Relaxed point defects in ZrGe2O6 (Pbcn)

Each is one defect in a periodic cell, named by the atoms that it adds and removes. Nearby atoms may have rearranged, and its site needn't be the most stable one. Unless it was free, the lattice is the bulk crystal's, which may come from another functional.

O in place of one Zr atom (Ge32O97Zr15, charge +1, atomic moments summing to 2.6 μB), loosely relaxed in r2SCAN:
144
Lattice="0 -10.5018 0 0 -5.2509 9.9298 -13.715 0 0" pbc="T T T"
O -12.359 -7.401 0.049
O -8.082 -10.141 0.177
O -8.089 -4.893 0.174
O -12.489 -2.234 0.24
O -5.71 -8.326 0.332
O -1.16 -5.639 0.345
O -5.688 -3.083 0.34
O -1.224 -0.376 0.484
O -10.439 -8.57 0.824
O -10.129 -5.943 0.831
O -10.42 -3.333 0.809
O -10.098 -0.7 0.821
Ge -4.536 -9.627 0.852
Ge -2.301 -6.999 0.855
Ge -4.543 -4.427 0.852
Ge -2.468 -1.888 0.919
Zr -6.865 -6.741 1.24
Zr -6.862 -1.488 1.245
Zr -13.699 -4.095 1.258
O -0.773 -9.893 1.375
Ge -9.192 -9.647 1.625
O -3.294 -8.541 1.649
Ge -11.427 -7.057 1.614
Ge -9.181 -4.439 1.637
Ge -11.248 -1.855 1.638
O -3.587 -11.185 1.678
O -3.599 -5.925 1.657
O -3.298 -3.344 1.703
O -12.444 -10.998 2.141
O -12.554 -5.679 2.136
O -8.025 -3.096 2.148
O -8.018 -8.338 2.153
O -5.611 -10.132 2.316
O -5.634 -4.879 2.316
O -1.241 -2.239 2.319
O -1.382 -7.368 2.424
O -1.251 -10.108 2.644
O -8.093 -10.86 2.662
O -12.504 -8.149 2.702
O -8.08 -5.625 2.67
O -12.455 -2.993 2.685
O -5.705 -7.411 2.821
O -1.127 -4.756 2.84
O -5.704 -2.162 2.822
Ge -4.526 -11.361 3.348
O -10.181 -9.866 3.274
Ge -2.444 -8.583 3.33
O -10.412 -7.209 3.311
Ge -4.546 -6.084 3.341
O -10.131 -4.605 3.304
O -10.399 -1.993 3.32
Ge -2.328 -3.506 3.378
Zr -6.854 -9.014 3.727
Zr -13.695 -6.428 3.693
Zr -6.866 -3.762 3.738
Zr -13.644 -11.747 3.788
Ge -9.187 -11.357 4.116
O -3.541 -9.829 4.127
Ge -11.394 -8.707 4.062
Ge -9.189 -6.127 4.119
Ge -11.347 -3.529 4.139
O -3.278 -12.468 4.15
O -3.364 -7.19 4.215
O -3.571 -4.587 4.168
O -12.586 -10.071 4.538
O -8.005 -12.662 4.635
O -8.004 -7.425 4.644
O -12.549 -4.8 4.679
O -5.6 -10.853 4.798
O -1.275 -8.28 4.776
O -5.628 -5.594 4.804
O -1.218 -2.984 4.8
O -12.458 -12.778 5.144
O -8.098 -10.131 5.133
O -8.103 -4.893 5.142
O -1.165 -10.967 5.21
O -12.513 -7.539 5.196
O -5.694 -8.333 5.302
O -1.138 -5.729 5.321
O -5.69 -3.073 5.301
Ge -2.349 -12.265 5.82
O -10.144 -11.163 5.771
Ge -4.508 -9.631 5.82
O -10.457 -8.566 5.778
Ge -2.343 -7.006 5.833
O -10.142 -5.925 5.797
Ge -4.518 -4.38 5.836
O -10.413 -3.29 5.779
Zr -6.853 -11.979 6.212
Zr -13.704 -9.365 6.191
Zr -6.848 -6.734 6.211
Zr -0.027 -4.11 6.228
O -3.263 -13.794 6.641
Ge -11.357 -12.265 6.602
O -3.561 -11.151 6.621
Ge -9.194 -9.643 6.589
O -3.284 -8.525 6.642
Ge -11.346 -7.048 6.598
Ge -9.188 -4.391 6.599
O -3.565 -5.903 6.654
O -8 -13.585 7.103
O -12.572 -10.965 7.086
O -8.018 -8.332 7.114
O -1.209 -12.767 7.232
O -12.528 -5.714 7.185
O -5.608 -10.129 7.272
O -1.229 -7.51 7.275
O -5.611 -4.872 7.289
O -12.442 -13.511 7.594
O -8.092 -10.853 7.621
O -8.084 -5.615 7.62
O -12.496 -8.214 7.652
O -5.703 -12.66 7.777
O -1.156 -10.019 7.762
O -5.691 -7.408 7.789
O -1.145 -4.808 7.86
O -10.371 -12.463 8.218
Ge -2.333 -13.943 8.333
Ge -4.526 -11.349 8.295
O -10.146 -9.837 8.261
Ge -2.341 -8.731 8.296
O -10.429 -7.215 8.278
Ge -4.521 -6.088 8.309
O -10.11 -4.565 8.272
Zr -6.865 -14.262 8.687
Zr -0.008 -11.665 8.725
Zr -6.854 -9.013 8.688
Zr -13.712 -6.424 8.672
O -3.556 -15.075 9.134
Ge -11.33 -13.919 9.08
O -3.309 -12.43 9.106
Ge -9.191 -11.353 9.08
O -3.574 -9.811 9.119
Ge -11.37 -8.74 9.07
O -3.27 -7.18 9.129
Ge -9.18 -6.105 9.07
O -12.423 -15.401 9.42
O -8.018 -12.672 9.594
O -12.577 -10 9.587
O -8.006 -7.421 9.593
O -1.233 -13.357 9.705
O -5.634 -10.858 9.746
O -1.239 -8.142 9.768
O -5.613 -5.609 9.768

O in place of one Ge atom (Ge31O97Zr16, charge -2), loosely relaxed in r2SCAN:
144
Lattice="0 -10.5018 0 0 -5.2509 9.9298 -13.715 0 0" pbc="T T T"
O -12.41 -7.427 0.07
O -8.098 -10.142 0.186
O -8.06 -4.888 0.197
O -12.481 -2.26 0.204
O -5.716 -8.34 0.336
O -1.162 -5.708 0.31
O -5.698 -3.075 0.341
O -1.17 -0.47 0.307
O -10.467 -8.558 0.836
O -10.124 -5.911 0.806
O -10.432 -3.286 0.843
Ge -2.343 -1.764 0.827
O -10.133 -0.67 0.837
Ge -4.529 -9.649 0.857
Ge -2.345 -7.006 0.862
Ge -4.513 -4.387 0.854
Zr -13.683 -9.311 1.249
Zr -6.868 -6.723 1.244
Zr -13.707 -4.106 1.246
Zr -6.868 -1.481 1.26
Ge -9.227 -9.632 1.62
Ge -9.196 -4.4 1.633
Ge -11.369 -1.768 1.639
O -3.589 -11.178 1.661
O -3.313 -8.554 1.661
Ge -11.386 -7.004 1.67
O -3.596 -5.914 1.658
O -3.29 -3.29 1.666
O -12.564 -10.962 2.119
O -12.524 -5.603 2.127
O -8.035 -8.34 2.153
O -8.007 -3.079 2.155
O -5.642 -10.148 2.316
O -5.62 -4.88 2.314
O -1.252 -2.263 2.292
O -1.371 -7.44 2.377
O -12.734 -8.024 2.467
O -8.147 -10.832 2.694
O -8.073 -5.602 2.668
O -12.487 -2.965 2.673
O -1.149 -10.027 2.808
O -5.72 -7.411 2.818
O -1.145 -4.78 2.807
O -5.71 -2.165 2.828
O -10.427 -7.153 3.209
Ge -4.52 -11.365 3.342
Ge -2.352 -8.726 3.341
Ge -4.524 -6.112 3.343
O -10.103 -4.54 3.309
Ge -2.332 -3.502 3.332
O -10.429 -1.969 3.319
O -10.172 -9.937 3.371
Zr -0.012 -11.693 3.653
Zr -6.895 -9.021 3.741
Zr -13.596 -6.462 3.715
Zr -6.871 -3.793 3.738
O -11.451 -9.325 3.83
O -3.264 -12.449 4.144
O -3.583 -9.843 4.141
Ge -9.251 -6.161 4.076
O -3.583 -4.578 4.143
Ge -11.369 -3.492 4.108
Ge -9.201 -11.395 4.18
O -3.335 -7.223 4.18
O -12.334 -10.217 4.541
O -7.995 -12.68 4.642
O -8.021 -7.427 4.634
O -12.525 -4.817 4.625
O -5.617 -10.871 4.805
O -1.285 -8.29 4.82
O -5.621 -5.609 4.797
O -1.234 -2.99 4.785
O -12.478 -12.79 5.132
O -8.089 -4.912 5.145
O -8.09 -10.141 5.177
O -1.057 -10.969 5.271
O -5.711 -8.341 5.296
O -12.668 -7.524 5.265
O -1.161 -5.714 5.263
O -5.7 -3.088 5.302
Ge -2.294 -12.242 5.81
O -10.092 -11.205 5.832
Ge -4.511 -9.631 5.817
Ge -2.323 -7.007 5.811
O -10.142 -5.925 5.771
Ge -4.508 -4.383 5.826
O -10.421 -3.301 5.777
O -10.476 -8.554 6
Zr -13.547 -9.292 6.126
Zr -6.865 -11.972 6.226
Zr -6.872 -6.729 6.202
Zr -13.697 -4.149 6.186
Ge -11.389 -7.074 6.526
O -3.271 -13.781 6.627
Ge -11.364 -12.282 6.583
O -3.546 -11.156 6.618
Ge -9.22 -9.592 6.63
O -3.299 -8.526 6.637
O -3.575 -5.905 6.627
Ge -9.203 -4.415 6.582
O -8.007 -13.596 7.109
O -12.514 -10.941 7.079
O -7.968 -8.325 7.131
O -12.527 -5.694 7.123
O -1.236 -12.737 7.282
O -5.601 -10.135 7.279
O -1.265 -7.452 7.295
O -5.618 -4.875 7.281
O -12.466 -13.487 7.588
O -8.08 -10.844 7.647
O -8.093 -5.615 7.633
O -1.091 -9.978 7.709
O -12.524 -8.206 7.692
O -5.695 -12.656 7.785
O -5.7 -7.401 7.779
O -1.144 -4.766 7.775
O -10.395 -12.469 8.241
Ge -2.328 -13.975 8.303
Ge -4.5 -11.348 8.299
O -10.109 -9.826 8.342
Ge -2.305 -8.732 8.272
O -10.464 -7.177 8.32
Ge -4.511 -6.104 8.297
O -10.123 -4.567 8.275
Zr -6.869 -14.273 8.692
Zr -13.691 -11.599 8.664
Zr -6.854 -9.014 8.694
Zr -13.684 -6.389 8.684
O -3.579 -15.078 9.106
Ge -11.371 -13.956 9.06
O -3.285 -12.459 9.114
Ge -9.203 -11.35 9.087
O -3.556 -9.832 9.101
Ge -11.371 -8.713 9.086
O -3.302 -7.216 9.112
Ge -9.209 -6.112 9.082
O -12.556 -15.261 9.59
O -8.013 -12.667 9.598
O -12.565 -10.019 9.58
O -8.01 -7.412 9.609
O -1.24 -13.477 9.775
O -5.607 -10.859 9.759
O -1.249 -8.249 9.753
O -5.625 -5.612 9.759

O in place of one Ge atom (Ge31O97Zr16, charge -4), loosely relaxed in r2SCAN:
144
Lattice="0 -10.5018 0 0 -5.2509 9.9298 -13.715 0 0" pbc="T T T"
O -12.422 -7.439 0.113
O -8.1 -10.127 0.186
O -8.068 -4.885 0.19
O -12.478 -2.264 0.181
O -5.698 -8.337 0.317
O -1.161 -5.711 0.314
O -5.687 -3.093 0.324
O -1.191 -0.482 0.282
Ge -4.509 -9.645 0.845
O -10.419 -8.539 0.807
O -10.123 -5.911 0.813
Ge -4.507 -4.405 0.836
O -10.431 -3.285 0.826
Ge -2.345 -1.782 0.814
O -10.123 -0.684 0.826
Ge -2.324 -7.021 0.858
Zr -6.851 -1.465 1.243
Zr -13.652 -9.32 1.328
Zr -6.861 -6.721 1.25
Zr -13.702 -4.12 1.252
O -3.594 -11.195 1.638
O -3.585 -5.926 1.649
Ge -9.207 -4.395 1.626
Ge -11.392 -1.744 1.64
Ge -9.22 -9.636 1.674
O -3.313 -8.535 1.655
Ge -11.362 -7.052 1.7
O -3.305 -3.31 1.654
O -12.63 -11.002 2.076
O -7.97 -8.324 2.116
O -12.525 -5.65 2.129
O -8.006 -3.076 2.125
O -5.587 -10.123 2.309
O -5.616 -4.888 2.302
O -1.276 -2.296 2.264
O -1.317 -7.471 2.352
O -12.619 -8.119 2.568
O -7.939 -10.882 2.67
O -1.251 -10.053 2.747
O -8.063 -5.583 2.666
O -12.482 -2.988 2.655
O -5.703 -7.411 2.811
O -1.154 -4.798 2.8
O -5.694 -2.175 2.808
O -10.03 -9.877 3.247
O -10.399 -7.13 3.231
Ge -4.514 -11.365 3.328
Ge -2.347 -8.729 3.341
Ge -4.517 -6.111 3.334
O -10.093 -4.518 3.311
Ge -2.335 -3.513 3.314
O -10.443 -1.954 3.304
Zr -0.076 -11.702 3.732
Zr -6.885 -9.036 3.713
Zr -13.591 -6.469 3.727
Zr -6.888 -3.767 3.713
O -3.306 -12.487 4.131
Ge -9.216 -11.285 4.065
O -3.597 -9.835 4.139
Ge -9.234 -6.14 4.081
O -3.591 -4.586 4.135
Ge -11.371 -3.468 4.098
O -3.32 -7.216 4.165
O -12.827 -10.214 4.417
O -8.02 -12.655 4.597
O -8.002 -7.415 4.622
O -12.528 -4.787 4.625
O -5.616 -10.882 4.794
O -1.269 -8.254 4.798
O -5.625 -5.617 4.79
O -1.262 -3.018 4.787
O -12.473 -12.795 5.148
O -8.088 -4.903 5.142
O -8.048 -10.132 5.179
O -1.254 -10.986 5.27
O -11.444 -9.361 5.319
O -5.708 -8.344 5.287
O -12.693 -7.334 5.309
O -1.176 -5.687 5.269
O -5.719 -3.092 5.292
Ge -2.356 -12.279 5.814
Ge -4.515 -9.64 5.813
Ge -2.302 -7.01 5.814
O -10.14 -5.896 5.783
Ge -4.526 -4.394 5.814
O -10.421 -3.3 5.778
O -9.986 -11.259 5.856
Zr -13.46 -9.325 6.024
O -10.329 -8.416 5.998
Zr -6.899 -11.974 6.184
Zr -6.865 -6.73 6.198
Zr -13.705 -4.12 6.187
O -3.297 -13.797 6.63
Ge -11.342 -12.277 6.583
O -3.601 -11.184 6.627
Ge -9.177 -9.654 6.63
O -3.284 -8.547 6.623
Ge -11.424 -6.978 6.569
O -3.587 -5.92 6.615
Ge -9.204 -4.405 6.588
O -8.012 -13.59 7.1
O -12.509 -10.988 7.104
O -7.97 -8.333 7.124
O -12.524 -5.619 7.178
O -1.253 -12.759 7.278
O -5.616 -10.121 7.275
O -1.29 -7.422 7.326
O -5.621 -4.879 7.276
O -12.461 -13.482 7.605
O -8.09 -5.609 7.629
O -8.057 -10.846 7.666
O -1.068 -10.009 7.722
O -12.471 -8.188 7.656
O -5.72 -12.656 7.767
O -5.7 -7.406 7.771
O -1.152 -4.766 7.769
Ge -2.317 -13.978 8.315
O -10.391 -12.469 8.255
Ge -4.518 -11.362 8.288
O -10.113 -9.828 8.311
Ge -2.272 -8.769 8.252
O -10.438 -7.165 8.31
Ge -4.504 -6.116 8.292
O -10.123 -4.558 8.276
Zr -6.866 -14.27 8.691
Zr -13.696 -11.609 8.653
Zr -6.849 -9.021 8.696
Zr -13.704 -6.379 8.701
O -3.573 -15.085 9.098
Ge -11.381 -13.956 9.083
O -3.291 -12.468 9.108
Ge -9.205 -11.356 9.099
O -3.556 -9.848 9.085
Ge -11.371 -8.703 9.074
O -3.317 -7.239 9.11
Ge -9.204 -6.095 9.095
O -12.562 -15.255 9.613
O -7.999 -12.662 9.59
O -12.552 -10.02 9.578
O -7.996 -7.406 9.592
O -5.611 -10.872 9.749
O -5.621 -5.606 9.744
O -1.237 -13.492 9.781
O -1.25 -8.271 9.751

O in place of one Ge atom (Ge31O97Zr16, charge -1, atomic moments summing to 0.9 μB), loosely relaxed in r2SCAN:
144
Lattice="0 -10.5018 0 0 -5.2509 9.9298 -13.715 0 0" pbc="T T T"
O -12.437 -7.461 0.116
O -8.08 -10.146 0.168
O -8.062 -4.885 0.191
O -12.481 -2.261 0.207
O -5.712 -8.333 0.333
O -1.158 -5.715 0.305
O -5.694 -3.068 0.345
O -1.164 -0.469 0.321
O -10.447 -8.544 0.817
O -10.131 -5.899 0.802
O -10.425 -3.276 0.841
Ge -2.347 -1.764 0.829
O -10.137 -0.65 0.828
Ge -4.531 -9.646 0.855
Ge -2.338 -7.013 0.856
Ge -4.511 -4.388 0.854
Zr -13.705 -9.322 1.235
Zr -6.863 -6.71 1.237
Zr -13.713 -4.125 1.25
Zr -6.863 -1.484 1.255
Ge -9.189 -9.609 1.559
Ge -9.193 -4.395 1.633
Ge -11.366 -1.765 1.637
O -3.587 -11.173 1.663
O -3.3 -8.554 1.661
Ge -11.359 -7.011 1.674
O -3.582 -5.918 1.658
O -3.288 -3.289 1.666
O -12.566 -10.968 2.144
O -8.03 -8.326 2.146
O -12.551 -5.668 2.136
O -8.006 -3.069 2.154
O -5.653 -10.151 2.311
O -1.301 -7.488 2.338
O -5.612 -4.881 2.31
O -1.252 -2.273 2.292
O -12.636 -8.131 2.533
O -8.214 -10.802 2.692
O -8.067 -5.589 2.665
O -12.484 -2.981 2.665
O -1.142 -10.045 2.818
O -5.717 -7.412 2.812
O -1.154 -4.795 2.806
O -5.712 -2.162 2.827
O -10.404 -7.145 3.207
Ge -4.522 -11.363 3.342
Ge -2.345 -8.735 3.334
Ge -4.522 -6.115 3.338
O -10.112 -4.538 3.303
Ge -2.338 -3.515 3.333
O -10.43 -1.966 3.316
O -10.299 -9.924 3.356
Zr -0.044 -11.72 3.645
Zr -6.889 -9.012 3.742
Zr -13.603 -6.479 3.744
Zr -6.866 -3.795 3.732
O -11.426 -9.27 3.967
O -3.265 -12.45 4.141
O -3.582 -9.84 4.138
Ge -9.241 -6.144 4.079
O -3.584 -4.585 4.145
Ge -11.375 -3.491 4.109
Ge -9.208 -11.408 4.186
O -3.307 -7.218 4.157
O -12.303 -10.162 4.548
O -7.991 -12.674 4.637
O -8.013 -7.418 4.63
O -12.533 -4.819 4.628
O -5.623 -10.865 4.802
O -1.274 -8.283 4.806
O -5.619 -5.611 4.793
O -1.234 -2.991 4.777
O -12.48 -12.773 5.119
O -8.094 -4.903 5.141
O -8.122 -10.126 5.153
O -1.052 -10.967 5.27
O -5.705 -8.335 5.294
O -12.674 -7.529 5.296
O -1.159 -5.715 5.269
O -5.7 -3.087 5.299
Ge -2.296 -12.244 5.807
O -10.117 -11.191 5.819
Ge -4.512 -9.633 5.814
Ge -2.331 -7.007 5.808
O -10.149 -5.913 5.768
Ge -4.51 -4.384 5.822
O -10.429 -3.294 5.78
O -10.447 -8.526 5.996
Zr -6.853 -11.973 6.224
Zr -13.623 -9.27 6.187
Zr -6.864 -6.721 6.206
Zr -13.708 -4.141 6.193
Ge -11.382 -7.064 6.541
O -3.271 -13.783 6.622
Ge -11.376 -12.278 6.582
O -3.545 -11.155 6.615
Ge -9.211 -9.592 6.636
O -3.293 -8.528 6.63
O -3.574 -5.907 6.625
Ge -9.205 -4.408 6.583
O -8.008 -13.589 7.106
O -12.533 -10.925 7.06
O -7.957 -8.327 7.127
O -12.528 -5.687 7.129
O -1.237 -12.741 7.275
O -5.601 -10.137 7.275
O -1.249 -7.479 7.279
O -5.617 -4.876 7.276
O -12.479 -13.474 7.599
O -8.088 -10.847 7.633
O -8.098 -5.615 7.625
O -1.114 -9.988 7.733
O -12.522 -8.207 7.703
O -5.689 -12.658 7.78
O -5.693 -7.404 7.78
O -1.149 -4.779 7.777
O -10.419 -12.457 8.249
Ge -2.333 -13.978 8.296
Ge -4.497 -11.348 8.297
O -10.114 -9.828 8.334
Ge -2.321 -8.725 8.285
O -10.46 -7.184 8.317
Ge -4.513 -6.1 8.298
O -10.126 -4.565 8.273
Zr -6.856 -14.269 8.68
Zr -13.686 -11.615 8.666
Zr -6.845 -9.015 8.697
Zr -13.681 -6.394 8.688
O -3.577 -15.078 9.106
Ge -11.378 -13.961 9.06
O -3.283 -12.458 9.11
Ge -9.204 -11.348 9.085
O -3.56 -9.829 9.103
Ge -11.368 -8.717 9.096
O -3.293 -7.209 9.107
Ge -9.206 -6.117 9.072
O -12.554 -15.272 9.596
O -8.014 -12.665 9.592
O -12.556 -10.038 9.587
O -8.008 -7.413 9.607
O -1.242 -13.487 9.761
O -5.605 -10.856 9.754
O -1.249 -8.25 9.758
O -5.621 -5.613 9.758

O in place of one Ge atom (Ge31O97Zr16, charge -3, atomic moments summing to 0.9 μB), loosely relaxed in r2SCAN:
144
Lattice="0 -10.5018 0 0 -5.2509 9.9298 -13.715 0 0" pbc="T T T"
O -12.42 -7.449 0.098
O -8.101 -10.126 0.183
O -8.063 -4.88 0.19
O -12.471 -2.263 0.196
O -5.698 -8.336 0.318
O -1.154 -5.719 0.326
O -5.675 -3.086 0.329
O -1.157 -0.486 0.306
Ge -4.513 -9.642 0.85
O -10.417 -8.537 0.801
O -10.12 -5.903 0.8
O -10.428 -3.288 0.834
Ge -2.338 -1.772 0.818
O -10.124 -0.678 0.819
Ge -2.329 -7.019 0.869
Ge -4.51 -4.4 0.852
Zr -6.867 -6.717 1.248
Zr -6.849 -1.465 1.247
Zr -13.654 -9.312 1.295
Zr -13.693 -4.129 1.257
O -3.574 -11.187 1.649
Ge -9.196 -4.397 1.633
Ge -11.362 -1.754 1.643
Ge -9.219 -9.636 1.678
O -3.3 -8.541 1.658
Ge -11.34 -7.041 1.683
O -3.58 -5.92 1.661
O -3.285 -3.303 1.662
O -12.587 -10.999 2.145
O -7.975 -8.321 2.118
O -12.52 -5.651 2.132
O -7.999 -3.074 2.13
O -5.575 -10.119 2.32
O -5.611 -4.878 2.315
O -1.261 -2.286 2.286
O -1.308 -7.48 2.363
O -12.617 -8.105 2.526
O -7.944 -10.871 2.666
O -8.064 -5.583 2.667
O -12.486 -2.983 2.662
O -1.21 -10.059 2.778
O -5.704 -7.407 2.808
O -1.146 -4.799 2.807
O -5.683 -2.171 2.813
O -10.407 -7.122 3.225
Ge -4.508 -11.366 3.338
O -10.046 -9.881 3.25
Ge -2.353 -8.729 3.339
Ge -4.527 -6.108 3.34
O -10.098 -4.52 3.309
Ge -2.336 -3.528 3.328
O -10.414 -1.962 3.29
Zr -0.095 -11.739 3.657
Zr -6.883 -9.03 3.716
Zr -13.563 -6.482 3.735
Zr -6.888 -3.761 3.724
O -3.269 -12.471 4.139
Ge -9.206 -11.277 4.068
Ge -9.235 -6.144 4.086
O -3.584 -4.586 4.149
Ge -11.356 -3.451 4.102
O -3.572 -9.845 4.152
O -3.326 -7.213 4.162
O -12.972 -9.828 4.285
O -8.022 -12.644 4.607
O -7.991 -7.407 4.62
O -12.524 -4.773 4.632
O -5.602 -10.881 4.804
O -1.31 -8.267 4.822
O -5.619 -5.611 4.8
O -1.233 -3.009 4.78
O -12.442 -12.685 5.089
O -11.888 -9.887 5.091
O -8.088 -4.895 5.142
O -8.046 -10.127 5.177
O -1.138 -11.002 5.288
O -5.699 -8.341 5.286
O -12.671 -7.45 5.301
O -1.153 -5.711 5.274
O -5.712 -3.082 5.294
Ge -2.324 -12.273 5.822
O -10.031 -11.204 5.842
Ge -4.515 -9.639 5.819
Ge -2.328 -7.001 5.809
O -10.149 -5.885 5.77
Ge -4.527 -4.38 5.82
O -10.429 -3.28 5.777
O -10.337 -8.442 5.925
Zr -6.9 -11.959 6.194
Zr -13.655 -9.257 6.188
Zr -6.864 -6.726 6.204
Zr -13.701 -4.149 6.202
Ge -11.368 -7.065 6.535
O -3.278 -13.795 6.628
Ge -11.345 -12.258 6.584
O -3.564 -11.173 6.629
Ge -9.196 -9.59 6.605
O -3.296 -8.534 6.641
O -3.574 -5.907 6.627
Ge -9.209 -4.402 6.58
O -8.018 -13.583 7.099
O -12.549 -10.974 7.113
O -7.944 -8.322 7.128
O -12.519 -5.679 7.148
O -1.236 -12.772 7.284
O -5.6 -10.125 7.283
O -1.245 -7.489 7.287
O -5.613 -4.868 7.283
O -12.452 -13.492 7.583
O -8.091 -5.606 7.626
O -8.065 -10.826 7.651
O -12.48 -8.216 7.676
O -5.712 -12.653 7.767
O -1.134 -10.021 7.754
O -5.686 -7.4 7.775
O -1.15 -4.793 7.78
O -10.397 -12.457 8.247
Ge -2.317 -13.985 8.314
Ge -4.514 -11.365 8.294
O -10.114 -9.822 8.309
Ge -2.32 -8.745 8.287
O -10.439 -7.18 8.311
Ge -4.51 -6.102 8.296
O -10.124 -4.563 8.265
Zr -6.876 -14.265 8.691
Zr -13.693 -11.635 8.679
Zr -6.844 -9.019 8.698
Zr -13.671 -6.393 8.699
O -3.564 -15.085 9.107
Ge -11.361 -13.957 9.07
O -3.28 -12.466 9.112
Ge -9.197 -11.339 9.082
O -3.563 -9.845 9.107
Ge -11.36 -8.714 9.088
O -3.293 -7.219 9.102
Ge -9.2 -6.101 9.089
O -12.548 -15.262 9.611
O -8.002 -12.655 9.582
O -12.557 -10.029 9.584
O -7.991 -7.405 9.596
O -1.231 -13.494 9.782
O -5.605 -10.874 9.759
O -1.249 -8.266 9.76
O -5.612 -5.608 9.756

O in place of one Ge atom (Ge31O97Zr16, charge +1, atomic moments summing to 0.8 μB), loosely relaxed in r2SCAN:
144
Lattice="0 -10.5018 0 0 -5.2509 9.9298 -13.715 0 0" pbc="T T T"
O -8.059 -10.15 0.152
O -12.452 -7.494 0.178
O -8.067 -4.878 0.173
O -12.48 -2.26 0.194
O -5.7 -8.331 0.338
O -1.152 -5.718 0.316
O -5.69 -3.069 0.347
O -1.173 -0.465 0.338
O -10.442 -8.537 0.822
O -10.132 -5.878 0.784
O -10.416 -3.267 0.824
Ge -2.365 -1.774 0.841
O -10.137 -0.637 0.814
Ge -4.529 -9.646 0.861
Ge -2.335 -7.02 0.856
Ge -4.511 -4.395 0.857
Zr -0.037 -9.369 1.207
Zr -6.848 -6.711 1.233
Zr -0.009 -4.122 1.241
Zr -6.85 -1.492 1.253
Ge -9.151 -9.592 1.51
Ge -9.181 -4.379 1.625
Ge -11.359 -1.763 1.626
O -3.587 -11.173 1.668
O -3.279 -8.558 1.664
Ge -11.317 -6.983 1.664
O -3.571 -5.924 1.664
O -3.287 -3.295 1.668
O -8.023 -8.318 2.14
O -12.565 -5.709 2.145
O -12.567 -10.973 2.158
O -8.006 -3.059 2.157
O -5.659 -10.158 2.311
O -1.247 -7.519 2.319
O -5.606 -4.888 2.307
O -1.25 -2.286 2.289
O -12.618 -8.146 2.597
O -8.265 -10.774 2.696
O -8.07 -5.584 2.654
O -12.474 -2.993 2.651
O -1.14 -10.061 2.832
O -5.709 -7.416 2.815
O -1.149 -4.804 2.819
O -5.708 -2.165 2.831
O -10.395 -7.152 3.204
Ge -4.522 -11.362 3.346
O -10.458 -9.902 3.334
Ge -2.339 -8.742 3.338
Ge -4.516 -6.122 3.336
O -10.122 -4.539 3.294
Ge -2.347 -3.518 3.336
O -10.428 -1.958 3.312
Zr -0.066 -11.742 3.651
Zr -6.879 -9.002 3.738
Zr -6.85 -3.799 3.727
Zr -13.645 -6.429 3.765
O -11.478 -9.256 3.934
O -3.262 -12.453 4.141
O -3.578 -9.84 4.144
O -3.284 -7.219 4.148
Ge -9.236 -6.127 4.072
O -3.575 -4.595 4.148
Ge -11.377 -3.488 4.109
Ge -9.188 -11.446 4.188
O -7.979 -12.682 4.647
O -12.324 -10.109 4.556
O -8.021 -7.411 4.626
O -12.547 -4.799 4.644
O -5.625 -10.861 4.8
O -1.248 -8.265 4.795
O -5.615 -5.614 4.788
O -1.232 -2.991 4.775
O -12.478 -12.759 5.118
O -8.151 -10.122 5.126
O -8.104 -4.896 5.128
O -1.06 -10.965 5.281
O -5.703 -8.333 5.298
O -12.618 -7.518 5.318
O -1.161 -5.711 5.292
O -5.687 -3.091 5.298
Ge -2.309 -12.247 5.811
O -10.163 -11.15 5.793
Ge -4.514 -9.634 5.816
Ge -2.342 -7.014 5.811
O -10.159 -5.902 5.773
Ge -4.504 -4.392 5.82
O -10.426 -3.276 5.782
O -10.337 -8.419 5.929
Zr -6.812 -11.993 6.228
Zr -13.699 -9.283 6.234
Zr -6.855 -6.717 6.195
Zr -0.015 -4.112 6.208
O -3.265 -13.788 6.618
Ge -11.386 -12.275 6.59
O -3.547 -11.155 6.619
Ge -9.184 -9.642 6.636
O -3.284 -8.533 6.629
Ge -11.383 -7.002 6.599
O -3.571 -5.914 6.629
Ge -9.192 -4.392 6.584
O -7.998 -13.589 7.111
O -12.553 -10.925 7.056
O -7.984 -8.338 7.114
O -12.553 -5.683 7.144
O -1.229 -12.752 7.27
O -5.604 -10.144 7.273
O -1.231 -7.511 7.268
O -5.615 -4.884 7.269
O -12.489 -13.47 7.621
O -8.089 -10.874 7.615
O -8.102 -5.62 7.61
O -12.48 -8.23 7.678
O -5.668 -12.669 7.787
O -1.136 -10.005 7.763
O -5.697 -7.408 7.78
O -1.157 -4.787 7.786
Ge -2.345 -13.979 8.295
O -10.439 -12.449 8.261
Ge -4.49 -11.347 8.302
O -10.123 -9.831 8.295
Ge -2.343 -8.723 8.298
O -10.454 -7.182 8.298
Ge -4.517 -6.1 8.3
O -10.128 -4.564 8.271
Zr -6.831 -14.264 8.677
Zr -13.69 -11.629 8.683
Zr -6.833 -9.011 8.696
Zr -13.709 -6.402 8.697
O -3.578 -15.08 9.11
Ge -11.38 -13.974 9.072
O -3.274 -12.456 9.111
Ge -9.194 -11.356 9.076
O -3.565 -9.828 9.111
Ge -11.363 -8.728 9.097
O -3.287 -7.207 9.106
Ge -9.194 -6.117 9.062
O -12.558 -15.289 9.599
O -8.014 -12.667 9.597
O -12.548 -10.048 9.596
O -8.007 -7.413 9.6
O -1.237 -13.488 9.75
O -5.606 -10.853 9.75
O -1.248 -8.239 9.757
O -5.617 -5.613 9.757
